Relaxed structures: Fm-3m Yb(110) on Pnma GdScO3(100)

2 cells of Yb(110) on 1 of GdScO3(100), with [001] along [001]; the film is strained by +4.5% and +1.9% in the plane and −0.9% along its normal. The learned potential PET-MAD placed the film on the substrate, for up to three pairs of terminations. DFT then relaxed up to 6 Å on each side of the interface, with the rest of the substrate held and the rest of the film rigid, and the same atoms of each slab alone.

The interface (Gd14O42Sc14Yb14), relaxed in r2SCAN+rVV10:
84
Lattice="5.4513 0 0 0 7.9097 0 0 0 46.08" pbc="T T F"
O 3.458 0.139 6.717
O 3.458 3.818 6.716
O 0.577 1.98 7.162
Gd 2.818 5.934 7.396
Sc 5.276 0.117 7.569
Sc 5.275 3.841 7.568
Gd 2.663 1.981 7.71
O 4.933 5.934 7.734
O 1.576 4.501 8.659
O 1.577 7.364 8.659
O 4.427 0.512 9.312
O 4.426 3.441 9.31
O 2.001 1.978 9.985
Gd 0.15 5.933 9.986
Sc 2.69 0.018 10.337
Sc 2.69 3.937 10.338
O 3.405 5.933 10.579
Gd 5.339 1.978 10.727
O 1.065 4.496 11.49
O 1.067 7.369 11.491
O 3.767 0.512 12.081
O 3.767 3.443 12.081
Gd 2.626 5.932 12.837
O 0.68 1.977 12.895
Sc 0 0 13.195
Sc 0 3.955 13.195
O 4.771 5.932 13.494
Gd 2.825 1.977 13.553
O 1.685 4.467 14.308
O 1.685 7.398 14.308
O 4.41 0.512 14.951
O 4.41 3.443 14.951
Gd 0.1 5.932 15.707
O 2.046 1.977 15.765
Sc 2.726 0 16.065
Sc 2.726 3.955 16.065
Gd 5.352 1.977 16.423
O 3.406 5.932 16.364
O 1.041 4.467 17.178
O 1.041 7.398 17.178
O 3.767 0.512 17.822
O 3.767 3.443 17.822
O 0.68 1.977 18.635
Gd 2.626 5.932 18.577
Sc 0 0 18.935
Sc 0 3.955 18.935
O 4.771 5.932 19.234
Gd 2.825 1.977 19.293
O 1.685 4.467 20.048
O 1.685 7.398 20.048
O 4.404 0.515 20.665
O 4.404 3.44 20.665
Gd 0.119 5.932 21.449
O 2.078 1.977 21.561
Sc 2.75 3.961 21.787
Sc 2.75 7.903 21.788
O 3.407 5.932 22.072
Gd 5.337 1.977 22.176
O 1.067 4.452 22.914
O 1.067 7.412 22.914
O 3.856 0.491 23.513
O 3.856 3.464 23.513
Gd 2.709 5.932 24.294
O 0.558 1.978 24.385
Sc 0.081 4.032 24.685
Sc 0.081 7.832 24.684
Gd 2.699 1.978 24.799
O 4.835 5.932 24.887
O 1.936 4.184 25.568
O 1.936 7.68 25.568
Yb 2.287 4 27.68
Yb 2.287 7.865 27.68
Yb 4.961 1.981 29.164
Yb 4.989 5.936 29.362
Yb 2.232 0.013 31.189
Yb 2.232 3.967 31.189
Yb 4.948 1.995 32.893
Yb 4.948 5.95 32.893
Yb 2.223 0.022 34.897
Yb 2.223 3.977 34.897
Yb 4.95 1.998 36.812
Yb 4.95 5.953 36.812
Yb 2.226 0.017 38.725
Yb 2.226 3.972 38.725

The strained slab of Fm-3m Yb(110) alone (Yb14), relaxed in r2SCAN+rVV10:
14
Lattice="5.4513 0 0 0 7.9097 0 0 0 25.6" pbc="T T F"
Yb 2.392 0.009 7.445
Yb 2.392 3.964 7.445
Yb 5.117 1.986 9.216
Yb 5.117 5.941 9.216
Yb 2.391 0.008 11.017
Yb 2.391 3.962 11.017
Yb 5.117 1.984 12.787
Yb 5.117 5.939 12.787
Yb 2.392 0.011 14.791
Yb 2.392 3.966 14.791
Yb 5.119 1.986 16.706
Yb 5.119 5.941 16.706
Yb 2.395 0.006 18.619
Yb 2.395 3.961 18.619
